Relaxed structures from a DFT study of a free-standing 1.33 nm diameter [0001] nanowire of WC (P-6m2); 38 atoms per repeat

They can include metastable forms, forms that only their symmetry keeps from distorting, and reference structures, such as a clean host or a free molecule. Many lattices were held, and may come from another functional.

A wire (19 C and 19 W atoms), relaxed in PBEsol:
38
Lattice="2.8405 0 0 0 24.1 0 0 -12.05 20.8712" pbc="T F F"
W 2.838 6.108 5.406
W 2.838 3.228 5.528
W 2.838 9.013 5.468
C 1.418 4.716 6.22
C 1.418 7.527 6.18
C 1.418 10.251 6.239
C 1.418 1.993 6.326
W 2.838 10.486 7.836
W 2.838 1.788 7.92
W 2.838 4.712 7.896
W 2.838 7.579 7.865
C 1.418 3.272 8.748
C 1.418 6.156 8.731
C 1.418 9.035 8.692
C 1.418 11.773 8.808
C 1.418 0.492 8.902
W 2.838 11.859 10.264
W 2.838 0.501 10.394
W 2.838 3.297 10.42
W 2.838 6.176 10.391
W 2.838 9.06 10.364
C 1.418 4.747 11.242
C 1.418 7.618 11.207
C 1.418 10.509 11.212
C 1.418 1.943 11.28
C 1.418 0.53 12.062
W 2.838 10.488 12.824
W 2.838 1.899 12.92
W 2.838 4.739 12.92
W 2.838 7.643 12.876
C 1.418 6.199 13.728
C 1.418 9.123 13.675
C 1.418 3.297 13.813
W 2.838 9.027 15.318
W 2.838 3.437 15.408
W 2.838 6.238 15.411
C 1.418 7.735 16.001
C 1.418 4.756 16.056

A wire (19 C and 19 W atoms), relaxed in PBEsol:
38
Lattice="2.8405 0 0 0 24.1 0 0 -12.05 20.8712" pbc="T F F"
W 0 3.297 5.436
W 0 6.176 5.382
W 0 9.068 5.459
C 1.42 2.056 6.213
C 1.42 4.768 6.167
C 1.42 7.582 6.172
C 1.42 10.296 6.249
W 0 1.842 7.805
W 0 10.508 7.848
W 0 4.728 7.851
W 0 7.605 7.851
C 1.42 3.28 8.678
C 1.42 6.165 8.698
C 1.42 9.048 8.69
C 1.42 0.553 8.778
C 1.42 11.786 8.83
W 0 0.462 10.226
W 0 11.856 10.288
W 0 3.265 10.358
W 0 6.158 10.359
W 0 9.053 10.36
C 1.42 1.791 11.154
C 1.42 4.716 11.191
C 1.42 7.6 11.183
C 1.42 10.496 11.219
W 0 10.477 12.831
W 0 1.78 12.887
W 0 4.712 12.865
W 0 7.615 12.851
C 1.42 0.605 13.565
C 1.42 3.286 13.744
C 1.42 6.175 13.691
C 1.42 9.093 13.659
W 0 8.991 15.298
W 0 3.425 15.358
W 0 6.211 15.374
C 1.42 4.724 16.003
C 1.42 7.698 15.984

A wire (19 C and 19 W atoms), relaxed in r2SCAN:
38
Lattice="2.8405 0 0 0 24.1 0 0 -12.05 20.8712" pbc="T F F"
W 2.838 6.106 5.378
W 2.838 9.037 5.447
W 2.838 3.209 5.508
C 1.418 7.536 6.15
C 1.418 4.708 6.189
C 1.418 10.281 6.213
C 1.418 1.964 6.303
W 2.838 7.587 7.85
W 2.838 10.512 7.82
W 2.838 1.761 7.905
W 2.838 4.703 7.881
C 1.418 3.255 8.739
C 1.418 6.155 8.72
C 1.418 9.051 8.682
C 1.418 11.812 8.793
C 1.418 0.451 8.895
W 2.838 11.888 10.254
W 2.838 0.473 10.386
W 2.838 3.281 10.42
W 2.838 6.177 10.391
W 2.838 9.077 10.365
C 1.418 4.737 11.248
C 1.417 7.626 11.213
C 1.417 10.54 11.219
C 1.418 1.922 11.286
C 1.418 0.507 12.063
W 2.838 10.514 12.837
W 2.838 1.881 12.933
W 2.838 4.732 12.937
W 2.838 7.653 12.891
C 1.417 6.2 13.748
C 1.418 9.15 13.7
C 1.418 3.277 13.836
W 2.838 9.036 15.346
W 2.838 3.426 15.436
W 2.838 6.237 15.441
C 1.418 7.742 16.04
C 1.418 4.746 16.092

A wire (19 C and 19 W atoms, net moment 1.7 μB), relaxed in r2SCAN:
38
Lattice="2.8405 0 0 0 24.1 0 0 -12.05 20.8712" pbc="T F F"
W 2.838 6.111 5.391
W 2.838 9.038 5.44
W 2.838 3.196 5.506
C 1.418 7.542 6.149
C 1.418 4.702 6.186
C 1.418 10.286 6.211
C 1.418 1.954 6.305
W 2.838 7.59 7.848
W 2.838 10.517 7.816
W 2.838 1.757 7.908
W 2.838 4.702 7.878
C 1.418 3.254 8.738
C 1.418 6.157 8.717
C 1.418 9.055 8.68
C 1.418 11.815 8.79
C 1.418 0.449 8.896
W 2.838 11.893 10.256
W 2.838 0.473 10.389
W 2.838 3.282 10.419
W 2.838 6.179 10.389
W 2.838 9.08 10.364
C 1.418 4.739 11.247
C 1.417 7.63 11.213
C 1.418 10.543 11.215
C 1.418 1.923 11.283
C 1.418 0.51 12.064
W 2.838 10.509 12.828
W 2.838 1.883 12.933
W 2.838 4.733 12.936
W 2.838 7.657 12.893
C 1.417 6.202 13.749
C 1.418 9.152 13.705
C 1.418 3.278 13.834
W 2.838 3.423 15.434
W 2.838 6.23 15.445
W 2.838 9.028 15.358
C 1.417 7.734 16.048
C 1.418 4.742 16.094
